Relaxed structures from a DFT study of randomly placed Li vacancies in LiAl (Fd-3m); 6.2 per 100 lattice sites, or 12% of the Li sites

They can include metastable forms, forms that only their symmetry keeps from distorting, and reference structures, such as a clean host or a free molecule. Many lattices were held, and may come from another functional. Learned potentials proposed many of the starting structures, and made any amorphous part.

A periodic cell (96 Al and 84 Li atoms), relaxed in PBEsol with the lattice free:
180
Lattice="9.4372 9.4203 -0.001 -9.4238 9.4076 -6.2804 -6.2892 6.2765 12.5779" pbc="T T T"
Al -3.027 15.664 -6.169
Li -4.578 11.096 -4.825
Al -4.666 14.058 -4.782
Al -7.959 10.979 -4.75
Al -1.522 17.381 -4.614
Li 1.442 17.386 -4.583
Li -0.126 12.672 -3.263
Li -3.002 15.578 -3.274
Li -3.131 9.436 -3.157
Al -0.029 9.442 -3.153
Al -6.251 9.472 -3.163
Li -6.32 12.544 -3.173
Al -3.07 12.62 -3.172
Al -6.309 15.607 -3.173
Al -0.044 15.619 -3.166
Li -6.311 6.312 -3.144
Al -9.408 12.574 -3.111
Li -1.496 17.384 -1.684
Al -4.703 4.696 -1.614
Li -4.69 7.824 -1.565
Al -1.584 7.825 -1.551
Li 1.568 7.847 -1.592
Al -7.904 7.889 -1.634
Li -8.001 10.954 -1.584
Al -4.67 11.012 -1.602
Li -1.557 11.018 -1.58
Al 1.572 11.021 -1.573
Li 1.572 14.106 -1.564
Li -4.688 14.157 -1.576
Al -4.696 17.193 -1.645
Al -10.925 11.01 -1.535
Li 4.737 11.012 -1.542
Al -7.877 14.095 -1.485
Al -1.578 14.136 -1.498
Li -1.475 4.594 -1.401
Al 0.008 6.334 0.04
Li 3.162 6.257 -0.009
Li -6.312 9.442 -0.037
Al -3.132 9.432 -0.005
Li 0.012 9.407 0.013
Al 3.169 9.378 -0.047
Li 6.344 9.384 -0.04
Al -6.257 12.527 -0.023
Li -3.139 12.544 0.01
Al -0.004 12.554 0.04
Li 0.009 15.739 -0.023
Al 3.177 15.667 0.019
Al -3.174 15.769 0.045
Al 0 18.82 0.044
Al -6.166 18.852 0.043
Li -3.26 18.874 -0.032
Li -3.236 6.124 0.135
Al 6.241 12.584 0.08
Li 3.27 12.683 0.116
Li -6.188 15.784 0.109
Li 1.47 4.601 1.455
Al 4.712 10.934 1.519
Al -7.905 11.033 1.507
Li -7.935 14.035 1.487
Al -7.869 17.278 1.542
Li -1.44 1.531 1.597
Al -1.498 4.645 1.551
Li -1.608 7.825 1.616
Al -4.7 7.878 1.554
Al 1.615 7.879 1.609
Li 4.74 7.857 1.621
Li -4.709 10.977 1.567
Al -1.568 10.968 1.598
Li 1.638 10.986 1.592
Li -11.037 11.118 1.572
Al -11.005 14.001 1.594
Al -4.717 14.083 1.577
Al 1.555 14.122 1.587
Li -1.593 14.17 1.59
Li 1.594 17.244 1.575
Al -1.539 17.275 1.573
Al -4.625 20.467 1.669
Li -6.167 6.187 3.031
Li -3.284 15.838 3.007
Al -3.173 6.204 3.12
Al -6.294 9.426 3.099
Li -6.316 12.514 3.15
Al 3.243 12.548 3.139
Li -9.441 15.67 3.148
Al -6.28 15.752 3.107
Li -6.196 18.762 3.059
Al -3.182 18.753 3.102
Li 0.016 6.235 3.171
Li -9.412 9.449 3.162
Li -3.163 9.396 3.196
Al 0.008 9.409 3.18
Al 6.231 9.531 3.221
Al -9.366 12.513 3.215
Al -3.166 12.531 3.166
Li 6.206 12.525 3.161
Li 0.004 12.559 3.16
Al 0.03 15.712 3.172
Li 3.269 9.544 3.282
Li -11.155 13.999 4.581
Al -7.907 20.418 4.642
Al -1.662 20.445 4.647
Li -4.625 20.499 4.623
Al -4.724 4.726 4.711
Al -1.605 7.793 4.729
Li 1.638 7.857 4.748
Li -1.567 10.986 4.714
Al 1.595 11.004 4.741
Al -7.823 14.138 4.698
Li 1.65 14.114 4.705
Li -4.705 14.17 4.684
Al -1.61 14.159 4.676
Li -1.61 17.234 4.691
Al -10.975 17.284 4.73
Al -4.659 23.463 4.691
Al -7.764 7.844 4.758
Li -4.805 7.876 4.828
Li -7.722 10.856 4.848
Al -4.758 10.927 4.773
Al -4.722 17.266 4.784
Li -7.94 17.379 4.821
Li -1.516 4.586 4.868
Li -9.44 12.541 6.234
Al -0.016 12.569 6.234
Al -9.459 15.622 6.248
Al -0.056 18.842 6.243
Al -0.02 6.292 6.318
Al -3.085 9.431 6.304
Li -0.017 9.422 6.295
Al 6.179 12.546 6.264
Al -6.273 12.609 6.29
Li -3.136 12.554 6.317
Li 3.287 12.552 6.327
Li -12.587 15.694 6.294
Li -6.305 15.689 6.301
Al -3.126 15.663 6.347
Li 0.021 15.683 6.294
Al -6.317 18.939 6.306
Li -3.128 18.861 6.274
Li -3.253 6.147 6.435
Al -12.589 12.577 6.372
Al 3.198 15.576 6.39
Li -6.387 21.911 6.365
Li -7.724 7.949 7.712
Li -4.819 10.874 7.745
Al -4.766 7.934 7.808
Al -7.812 10.932 7.775
Al -7.916 17.302 7.772
Li -1.606 7.812 7.877
Li -10.998 10.989 7.885
Al -1.516 11.04 7.908
Li 1.527 11.077 7.932
Al -10.974 14.111 7.889
Li -7.875 14.114 7.869
Al -4.716 14.117 7.904
Al 1.499 14.056 7.893
Li -4.736 17.296 7.853
Al -1.56 17.274 7.857
Al -4.682 20.398 7.874
Li -1.442 13.997 8.018
Al -3.222 6.271 9.386
Li -9.357 9.394 9.425
Al -6.303 9.431 9.443
Al -0.002 9.385 9.384
Al -9.371 12.498 9.443
Li -6.296 12.491 9.445
Al 3.209 12.609 9.37
Li 3.212 15.617 9.361
Li -3.103 15.683 9.445
Al 0.053 15.777 9.432
Al -3.134 18.825 9.435
Li -3.152 9.447 9.459
Al -3.192 12.48 9.47
Li 1.46 13.96 10.853
Li -1.38 10.983 11.038
Al -1.484 14.039 10.955
Al -7.803 7.903 11.07
Li -4.817 7.913 11.091
Al -4.789 10.933 11.086
Al 3.125 15.609 12.501
Al -3.141 9.405 12.562

A periodic cell (96 Al and 84 Li atoms), relaxed in PBEsol with the lattice free:
180
Lattice="-0.001 -12.5833 6.2866 -12.5862 0.0011 -6.2825 6.2903 -6.2838 -12.5581" pbc="T T T"
Al -6.272 -9.445 -15.674
Li -6.289 -6.314 -15.695
Al -3.153 -6.333 -15.692
Al -7.825 -4.686 -14.172
Al -4.637 -14.04 -14.098
Al -1.634 -11.051 -14.065
Li -7.857 -7.884 -14.075
Al -4.766 -7.87 -14.067
Al 1.555 -7.858 -14.13
Li -1.591 -7.841 -14.124
Li -4.633 -11.11 -14.009
Li -6.111 -15.716 -12.575
Al -3.253 -15.737 -12.562
Al -0.022 -6.277 -12.565
Li 3.149 -6.29 -12.557
Al -6.306 -12.597 -12.481
Al -3.141 -9.376 -12.539
Li -0.041 -9.444 -12.546
Al 3.145 -9.416 -12.546
Li -3.18 -6.266 -12.543
Al -6.328 -6.234 -12.51
Li -6.412 -9.587 -12.412
Al -1.638 -14.101 -11.082
Al -4.627 -11.058 -11.063
Li -1.699 -11.143 -11.1
Al -4.697 -17.364 -10.968
Li -1.638 -17.281 -11.014
Al 1.563 -11.009 -10.984
Li -4.762 -7.866 -10.951
Li 1.545 -7.865 -10.965
Al 4.785 -7.863 -11.037
Al -7.883 -7.816 -10.951
Li -1.599 -4.728 -10.964
Al 1.564 -4.729 -10.996
Al -1.589 -7.826 -10.94
Al -4.731 -4.687 -10.943
Li -7.991 -4.577 -10.838
Li -6.263 -12.587 -9.573
Al -6.199 -15.661 -9.463
Li -3.269 -15.574 -9.517
Al -3.228 -12.654 -9.475
Al 3.175 -12.588 -9.454
Li -9.326 -9.591 -9.54
Al -6.296 -9.537 -9.47
Al -0.053 -15.665 -9.419
Li -0.063 -12.589 -9.404
Li -3.165 -9.49 -9.398
Al -0.058 -9.496 -9.413
Li 3.18 -9.427 -9.442
Li 0.014 -6.259 -9.361
Al 3.149 -6.284 -9.402
Al -9.492 -6.211 -9.355
Li -6.306 -6.245 -9.366
Al -6.303 -3.034 -9.413
Al -3.187 -6.247 -9.334
Al -10.942 -1.619 -7.968
Li -4.732 -17.274 -7.863
Al -1.613 -17.266 -7.868
Li 1.559 -17.283 -7.87
Li -7.818 -14.119 -7.865
Al -7.827 -11.054 -7.867
Li 1.609 -11.01 -7.851
Al 4.725 -11.034 -7.867
Li -7.891 -7.918 -7.87
Al -7.834 -4.596 -7.871
Al 4.694 -17.271 -7.837
Li 4.743 -14.154 -7.812
Al 1.603 -14.124 -7.846
Al -1.67 -11.092 -7.791
Al -4.755 -7.93 -7.824
Li -1.587 -7.869 -7.837
Al 1.594 -7.918 -7.836
Al -1.511 -4.659 -7.789
Al -4.728 -14.078 -7.73
Li -1.737 -14.047 -7.734
Li -4.67 -11.143 -7.714
Li 1.45 -4.574 -7.72
Li -4.875 -4.545 -7.721
Al -9.405 -15.704 -6.351
Li -9.523 -6.147 -6.423
Al -9.47 -3.136 -6.398
Li -0.023 -15.676 -6.26
Al 3.101 -15.714 -6.261
Al 0.02 -12.586 -6.32
Al -9.398 -9.536 -6.265
Li -0.034 -9.473 -6.256
Al -6.313 -6.322 -6.315
Al 0.048 -6.327 -6.277
Li -3.17 -6.25 -6.281
Li 3.144 -6.229 -6.276
Al -3.107 -3.097 -6.278
Li -6.32 -15.707 -6.216
Al -3.156 -15.745 -6.24
Li -9.362 -12.515 -6.169
Li -6.39 -9.565 -6.155
Al 3.188 -9.514 -6.202
Al -3.125 -9.436 -6.225
Al -6.423 -12.552 -6.146
Li 3.25 -12.476 -6.143
Li -7.785 -4.581 -4.89
Li -4.636 -14.031 -4.786
Al -4.798 -4.645 -4.776
Li -1.413 -4.611 -4.813
Li -4.876 -1.668 -4.833
Li -11.002 -1.587 -4.783
Al -7.87 -1.631 -4.771
Li 4.77 -17.274 -4.726
Al 4.72 -14.233 -4.725
Al -1.586 -14.072 -4.695
Li -1.584 -11.189 -4.688
Al -4.661 -11.087 -4.704
Li -10.975 -7.889 -4.744
Li -4.753 -7.886 -4.701
Li 1.617 -7.874 -4.674
Al -7.919 -7.837 -4.75
Al -1.552 -7.814 -4.687
Al -11.004 -4.681 -4.715
Al 1.597 -4.618 -4.743
Al -1.455 -1.614 -4.705
Al -7.988 -14.231 -4.631
Li 1.495 -14.022 -4.594
Al 1.485 -11.076 -4.649
Al -0.003 -15.732 -3.181
Al 3.241 -12.558 -3.195
Al -6.366 -9.473 -3.197
Li -6.341 -6.259 -3.164
Al -9.417 -6.234 -3.217
Al -3.159 -6.238 -3.203
Li -3.137 -3.119 -3.212
Li -6.326 -0.009 -3.177
Li -3.155 -15.675 -3.086
Li 3.106 -15.715 -3.109
Li -6.453 -12.601 -3.142
Al -9.412 -12.499 -3.115
Li -9.453 -9.554 -3.127
Li -3.11 -9.479 -3.146
Al -0.028 -9.437 -3.149
Li -12.543 -6.298 -3.142
Li 0.141 -6.169 -3.055
Li -9.436 -3.153 -3.132
Al -6.338 -3.159 -3.09
Al 0.053 -3.226 -3.052
Al -3.166 -12.627 -3.032
Li 1.533 -11.12 -1.667
Al 1.535 -14.109 -1.577
Al -1.51 -11.084 -1.604
Li -4.784 -11.024 -1.574
Al -4.72 -7.879 -1.633
Al 1.629 -7.949 -1.597
Li -1.563 -7.821 -1.6
Li -4.697 -4.705 -1.586
Al -1.626 -4.727 -1.57
Li -1.524 -1.564 -1.587
Al -4.793 -14.175 -1.489
Li -1.388 -14.145 -1.548
Al -7.861 -10.949 -1.532
Li -7.988 -7.806 -1.509
Li -9.437 -12.608 -0.181
Li 0.146 -3.257 -0.164
Al -12.502 -12.54 -0.097
Al 0.075 -6.26 -0.068
Al -6.385 -12.598 -0.036
Li -3.118 -12.619 0.014
Al -3.123 -9.457 -0.026
Li 0.006 -9.466 -0.048
Li -6.308 -9.398 -0.001
Al -6.247 -6.305 -0.028
Li -3.16 -6.313 0.003
Al 0.043 -12.569 0.062
Al -1.52 -7.876 1.547
Li -1.518 -4.716 1.536
Li 1.614 -14.274 1.621
Al -4.753 -11.008 1.554
Li -1.535 -10.998 1.611
Al 1.561 -10.988 1.568
Li -4.722 -7.877 1.574
Al -3.16 -12.617 3.099
Li -3.145 -9.423 3.126
Li 0.137 -12.483 3.237
Al 0.08 -9.445 3.216

A periodic cell (96 Al and 84 Li atoms), relaxed in PBEsol with the lattice free:
180
Lattice="9.4314 9.4156 -0.0058 -6.2778 9.4116 -9.4097 -6.3049 6.2866 12.5765" pbc="T T T"
Al -1.577 14.11 -7.891
Al 1.524 17.325 -7.883
Al -4.683 11.01 -7.759
Al -3.137 9.424 -6.25
Al -6.349 12.482 -6.265
Li -6.338 9.447 -6.215
Al -0.043 12.608 -6.219
Li -0.082 15.635 -6.172
Al -3.029 15.658 -6.212
Al 3.109 15.749 -6.236
Al 0.011 18.871 -6.227
Li -3.059 12.709 -6.126
Al -4.668 7.865 -4.675
Li -1.58 7.901 -4.65
Al -1.556 10.955 -4.723
Li 1.535 10.995 -4.664
Al -4.844 14.113 -4.705
Al 1.608 14.087 -4.665
Li 4.715 14.129 -4.705
Al -7.88 10.992 -4.592
Li -4.788 11.119 -4.58
Al -1.506 17.342 -4.642
Li 1.419 17.374 -4.55
Li -3.062 15.583 -3.274
Al -0.04 15.592 -3.155
Al -3.117 6.258 -3.138
Li -0.027 6.282 -3.125
Al -6.248 9.374 -3.122
Li 3.179 9.436 -3.101
Al 3.209 12.502 -3.116
Li 6.278 12.523 -3.125
Al -3.04 12.579 -3.145
Li -0.149 12.553 -3.099
Li 3.129 15.746 -3.124
Al -0.06 9.474 -3.028
Li -3.05 9.569 -2.971
Li -7.839 10.973 -1.68
Al -4.802 11.073 -1.656
Li -4.791 13.995 -1.67
Li -1.458 17.342 -1.689
Al -1.573 20.395 -1.67
Al 1.577 4.743 -1.59
Li 1.551 7.857 -1.572
Al -7.872 14.129 -1.633
Li 1.585 14.078 -1.55
Al 4.722 14.134 -1.611
Al -4.702 17.238 -1.601
Al 1.546 17.299 -1.593
Li -1.56 4.675 -1.543
Li -4.67 7.85 -1.496
Al -1.635 7.81 -1.501
Al 4.768 7.89 -1.523
Al 1.605 11.027 -1.536
Al 7.767 10.953 -1.5
Al -1.591 14.135 -1.503
Li 4.846 10.869 -1.41
Li 0.093 3.052 -0.053
Li -0.096 9.491 -0.06
Li -9.433 12.561 -0.069
Li -6.315 15.672 -0.075
Li -3.124 18.84 -0.065
Al 0.015 6.278 -0.02
Li 3.128 6.312 0.031
Al 3.087 9.377 0.03
Li -3.15 12.383 -0.026
Al -0.042 12.526 -0.004
Al 3.175 15.642 0.016
Al -3.143 15.722 -0.027
Li 0.034 15.72 0.013
Al 0.016 18.832 0.023
Al -3.123 21.981 0.032
Li -6.183 9.525 0.11
Al -3.183 9.495 0.059
Al -6.289 12.517 0.057
Li 3.281 12.654 0.124
Al 6.245 12.66 0.078
Al -9.468 15.698 0.063
Li -3.237 6.146 0.154
Li 7.745 10.892 1.445
Li 4.833 7.933 1.494
Al 4.77 10.89 1.504
Li -1.599 14.097 1.546
Al -4.711 14.153 1.531
Li -4.725 17.269 1.536
Al -1.467 4.736 1.605
Al -4.77 7.777 1.622
Al 1.502 7.81 1.637
Al -7.911 10.996 1.594
Al -1.548 10.986 1.623
Li 1.569 11.015 1.573
Al -10.999 14.089 1.604
Li -7.872 14.123 1.597
Al 1.603 14.152 1.616
Al -7.826 17.274 1.567
Al -1.58 17.272 1.577
Al -4.709 20.39 1.555
Li -1.566 20.406 1.578
Li 1.468 4.808 1.721
Li -1.516 7.761 1.677
Li 1.699 17.174 1.672
Li -6.178 12.448 3.011
Li -9.567 15.845 3.039
Al -3.227 6.144 3.066
Al -6.218 9.487 3.117
Li -3.248 9.461 3.072
Al -3.214 12.514 3.086
Al 3.271 12.58 3.051
Li 6.21 12.628 3.089
Al -6.278 15.717 3.149
Li -3.163 15.709 3.141
Li -6.282 18.849 3.148
Al -6.277 21.93 3.147
Li 3.14 9.416 3.15
Al 0.006 9.456 3.196
Al -9.451 12.546 3.183
Li 0.029 12.584 3.17
Al -0.025 15.664 3.162
Al -3.154 18.837 3.163
Li 0.006 18.814 3.158
Li -3.186 21.996 3.166
Li 1.453 7.688 4.565
Al 1.631 17.231 4.627
Li -1.543 4.774 4.748
Li -4.699 7.671 4.68
Al -1.626 7.751 4.652
Li -7.827 10.998 4.709
Li -1.613 11.003 4.691
Al 1.646 11.081 4.731
Al -7.877 14.142 4.676
Li -4.731 14.096 4.69
Al -1.631 14.114 4.703
Li 1.765 14.096 4.683
Li -11.012 14.162 4.749
Li -7.902 17.303 4.74
Al -4.746 17.294 4.747
Li -1.576 17.25 4.732
Al -4.736 11.023 4.762
Al 4.662 14.157 4.769
Li -4.733 20.414 4.779
Al -1.6 20.42 4.754
Li 4.683 11.015 4.851
Al -3.16 9.415 6.23
Li -0.007 9.391 6.222
Al 3.075 9.368 6.242
Li 0.06 15.662 6.249
Al -3.151 3.173 6.277
Al -0.01 6.306 6.302
Li -6.276 9.364 6.261
Li -9.416 12.573 6.315
Al -6.315 12.589 6.329
Li -3.17 12.57 6.324
Al -0.023 12.581 6.263
Li -6.304 15.685 6.273
Al -3.182 15.699 6.297
Al 3.098 15.731 6.299
Li -3.152 18.824 6.317
Al 0.022 18.821 6.265
Li -1.722 7.755 7.748
Li 1.678 11.104 7.729
Li 4.699 14.146 7.721
Al -4.673 7.794 7.774
Li -1.582 14.141 7.85
Al 1.629 14.098 7.828
Al -1.56 17.244 7.833
Al -7.842 10.946 7.884
Li -4.729 10.957 7.891
Al -1.617 10.972 7.853
Al -4.756 14.168 7.916
Li 1.579 17.278 7.89
Al 0.002 9.419 9.352
Al -3.136 12.591 9.445
Li 0.008 12.578 9.414
Al 0.005 15.682 9.392
Al -6.239 9.325 9.507
Li -3.284 9.283 9.519
Li 3.23 15.797 9.524
Li -1.612 10.96 10.98
Li 1.488 14.253 11.106
Al -6.213 6.349 12.545
Al -3.225 9.402 12.541
